Relaxed surfaces of Ti5Si4 (P41212)

Miller indices refer to the conventional cell with roughly a = 6.7 Å, c = 12.2 Å. A slab's termination, or an adsorbate's site, needn't be the most stable one. Unless it was free, the lattice is the bulk crystal's, which may come from another functional.

A (111) slab (48 Si and 60 Ti atoms), relaxed in r2SCAN with the first 42 atoms held:
108
Lattice="9.4532 0 0 4.7266 13.0431 0 0 0 28.0334" pbc="T T F"
Ti 12.532 10.378 11.615
Si 9.749 6.506 11.677
Si 5.934 6.663 11.748
Ti 9.453 10.744 11.755
Ti 3.105 7.017 11.873
Ti 6.374 11.108 11.899
Si 6.372 2.97 12.385
Si 13.884 12.691 12.541
Ti 8.767 2.238 12.561
Ti 4.001 2.322 12.551
Si 8.246 12.856 12.594
Ti 6.348 0.158 12.741
Si 3.081 4.72 13.065
Si 7.818 9.34 13.249
Si 1.635 2.801 13.296
Ti 10.139 8.429 13.412
Ti 5.452 8.485 13.475
Ti 5.452 5.085 13.626
Ti 7.834 6.785 13.55
Ti 10.139 5.141 13.689
Si 11.088 10.769 13.805
Si 7.818 4.229 13.852
Si 12.534 8.85 14.035
Ti 1.621 0.369 14.359
Si 8.246 0.714 14.507
Ti 13.455 11.248 14.549
Ti 8.767 11.331 14.54
Si 4.43 0.878 14.56
Si 6.372 10.6 14.716
Ti 6.374 2.462 15.202
Ti 3.105 6.553 15.228
Ti 9.453 2.826 15.345
Si 5.934 6.907 15.352
Si 9.749 7.064 15.424
Ti 3.079 3.192 15.485
Ti 11.072 12.45 15.753
Ti 7.805 8.665 16.021
Si 5.023 4.793 16.082
Si 10.66 4.95 16.154
Ti 4.727 9.031 16.161
Ti 7.832 5.304 16.278
Ti 11.101 9.395 16.305
Ti 4.667 12.491 7.433
Ti 6.466 0.045 7.999
Si 4.285 1.451 8.042
Si 8.415 1.666 8.001
Si 1.726 4.47 8.074
Ti 4.164 3.964 8.181
Ti 8.785 4.19 8.243
Ti 1.603 1.843 8.525
Si 12.509 10.995 8.605
Si 7.799 6.563 8.813
Si 6.435 4.596 8.939
Ti 5.391 10.101 8.977
Ti 10.151 10.222 9.077
Ti 10.193 6.66 9.204
Ti 3.113 8.5 9.219
Ti 5.365 6.891 9.296
Si 6.343 12.44 9.324
Si 3.083 5.908 9.455
Si 7.788 10.597 9.708
Ti 6.358 2.113 9.904
Ti 8.738 0.022 10.08
Si 3.552 2.458 10.11
Ti 8.733 12.974 10.08
Si 9.129 2.601 10.162
Si 11.105 12.27 10.378
Ti 1.633 4.169 10.85
Ti 7.821 8.282 10.846
Ti 4.739 4.553 10.938
Si 10.647 8.6 10.89
Si 5.024 8.791 11.014
Ti 7.834 4.883 11.147
Ti 1.612 1.114 11.336
Si 1.636 1.243 16.725
Si 9.128 10.935 16.942
Ti 4.029 0.43 16.965
Ti 8.724 0.596 16.986
Si 12.995 11.145 17.002
Ti 6.321 11.527 17.193
Si 7.808 2.998 17.386
Si 3.059 7.635 17.591
Si 6.331 1.086 17.711
Ti 5.357 6.703 17.919
Ti 10.17 3.351 18.033
Ti 3.089 5.058 17.953
Ti 10.158 6.736 18.027
Si 3.145 2.473 18.113
Ti 5.448 3.45 18.106
Si 7.767 7.064 18.328
Si 6.377 9.086 18.255
Ti 11.052 11.686 18.613
Ti 8.749 9.414 18.884
Ti 4.055 9.598 18.88
Si 8.35 11.956 19.106
Si 11.145 8.952 19.151
Si 13.739 12.198 19.206
Ti 1.652 0.735 19.261
Ti 7.825 4.674 19.415
Ti 7.868 1.747 19.649
Ti 4.696 1.139 19.741
Si 10.595 5.08 19.937
Si 5.018 5.247 19.971
Ti 2.996 6.813 20.014
Ti 6.313 10.902 20.04
Ti 3.132 3.456 20.368
Si 10.017 2.828 20.556
Si 5.89 3.149 20.67

A (211) slab (64 Si and 80 Ti atoms), relaxed in r2SCAN with the first 57 atoms held:
144
Lattice="13.8731 0 0 6.4414 13.4876 0 0 0 26.1682" pbc="T T F"
Ti 11.929 3.749 10.934
Si 8.517 12.01 10.907
Ti 2.338 1.007 10.987
Si 13.643 1.501 11.137
Si 10.913 6.197 11.073
Si 15.78 12.826 11.139
Ti 6.584 7.286 11.29
Ti 11.041 11.972 11.309
Si 3.842 2.957 11.475
Ti 8.76 4.724 11.544
Si 5.758 9.733 11.457
Ti 6.931 0.049 11.703
Ti 17.329 10.92 11.846
Ti 11.544 8.865 11.864
Ti 13.322 6.322 11.971
Ti 15.079 3.768 12.132
Ti 9.34 1.643 12.174
Ti 17.595 8.115 12.16
Ti 6.236 12.459 12.186
Si 4.533 0.788 12.277
Si 9.236 7.449 12.278
Ti 4.041 5.218 12.432
Ti 8.393 9.887 12.489
Ti 6.144 2.688 12.695
Si 17.457 13.226 12.829
Si 6.609 5.095 12.934
Si 15.719 6.44 12.9
Si 12.982 11.132 12.855
Ti 14.713 8.893 13.012
Si 1.082 1.325 13.156
Ti 12.432 1.691 13.327
Ti 9.099 12.786 13.343
Si 10.491 3.449 13.391
Si 12.789 4.191 13.403
Si 10.684 10.765 13.5
Ti 10.912 5.916 13.584
Si 5.297 6.923 13.81
Ti 15.149 12.149 13.837
Ti 5.559 9.407 13.89
Si 7.693 1.11 13.976
Si 12.56 7.739 14.042
Si 16.864 9.901 14.04
Ti 3.364 2.199 14.193
Ti 7.82 6.885 14.212
Si 2.537 4.645 14.359
Si 7.063 11.357 14.378
Ti 11.981 13.124 14.446
Ti 10.151 8.449 14.606
Ti 14.108 5.832 14.749
Ti 8.323 3.777 14.766
Ti 10.101 1.234 14.874
Ti 18.3 12.168 15.035
Ti 14.374 3.028 15.063
Ti 16.888 7.371 15.089
Ti 12.561 10.043 15.077
Si 6.016 2.361 15.181
Si 7.754 9.188 15.18
Si 7.78 11.672 7.321
Ti 9.033 9.506 7.571
Ti 19.073 11.646 7.565
Si 17.007 13.438 7.591
Si 12.763 0.759 7.674
Si 10.903 7.843 7.722
Ti 10.998 2.475 7.801
Si 5.038 3.377 8.042
Ti 5.391 5.884 8.053
Si 14.142 11.338 8.073
Si 16.912 6.809 8.2
Si 12.492 4.365 8.337
Ti 14.994 8.953 8.329
Ti 7.579 3.459 8.365
Si 2.779 1.62 8.526
Si 6.857 7.979 8.526
Ti 10.151 5.235 8.729
Ti 9.79 12.484 8.686
Ti 14.164 2.494 8.876
Ti 12.06 9.844 8.888
Ti 16.528 11.391 9.033
Ti 8.457 0.445 9.095
Ti 12.538 6.768 9.247
Si 12.478 12.582 9.222
Ti 6.985 13.201 9.222
Si 7.7 5.817 9.294
Ti 4.383 8.909 9.338
Ti 2.996 4.222 9.395
Ti 7.263 10.254 9.504
Ti 5.17 1.47 9.745
Ti 9.298 7.754 9.747
Si 9.719 2.79 9.865
Si 14.233 4.815 9.891
Si 9.813 10.174 10.005
Si 18.933 11.521 9.989
Ti 11.472 0.505 10.148
Si 4.284 6.439 10.239
Ti 5.841 4.378 10.432
Ti 15.652 6.818 10.43
Si 13.698 8.54 10.526
Si 7.463 2.366 10.589
Si 15.988 9.32 10.564
Ti 14.098 11.037 10.662
Ti 0.824 0.118 15.365
Ti 5.193 4.839 15.39
Si 14.241 8.201 15.657
Ti 9.379 11.062 15.65
Si 3.415 0.015 15.79
Si 12.474 1.307 15.772
Ti 11.547 3.836 15.755
Si 9.781 6.018 15.759
Si 18.176 9.728 16.058
Ti 5.888 7.688 16.22
Si 13.741 11.836 16.238
Ti 15.675 10.112 16.257
Si 16.073 12.622 16.339
Si 7.493 5.642 16.45
Ti 7.706 0.841 16.511
Ti 12.01 7.087 16.524
Si 2.167 1.817 16.744
Ti 2.316 4.319 16.844
Si 9.41 2.745 16.878
Ti 6.552 10.682 16.898
Si 10.896 9.414 17.091
Ti 4.689 1.737 17.231
Si 13.643 4.842 17.158
Ti 8.685 7.973 17.158
Si 3.854 6.312 17.36
Ti 11.45 12.096 17.4
Si 19.626 13.089 17.501
Ti 7.009 3.323 17.57
Ti 15.219 7.158 17.642
Ti 10.891 0.882 17.689
Ti 13.717 2.235 17.717
Ti 13.402 9.627 17.73
Ti 8.429 12.922 17.859
Si 4.651 4.175 18.018
Ti 9.444 4.952 17.992
Ti 17.649 11.418 17.963
Si 8.958 10.5 18.182
Si 11.623 3.636 18.345
Ti 4.124 8.638 18.259
Ti 6.26 6.175 18.49
Ti 14.822 12.1 18.526
Si 6.39 0.397 18.616
Si 6.676 8.685 18.616
Si 15.72 9.641 18.845
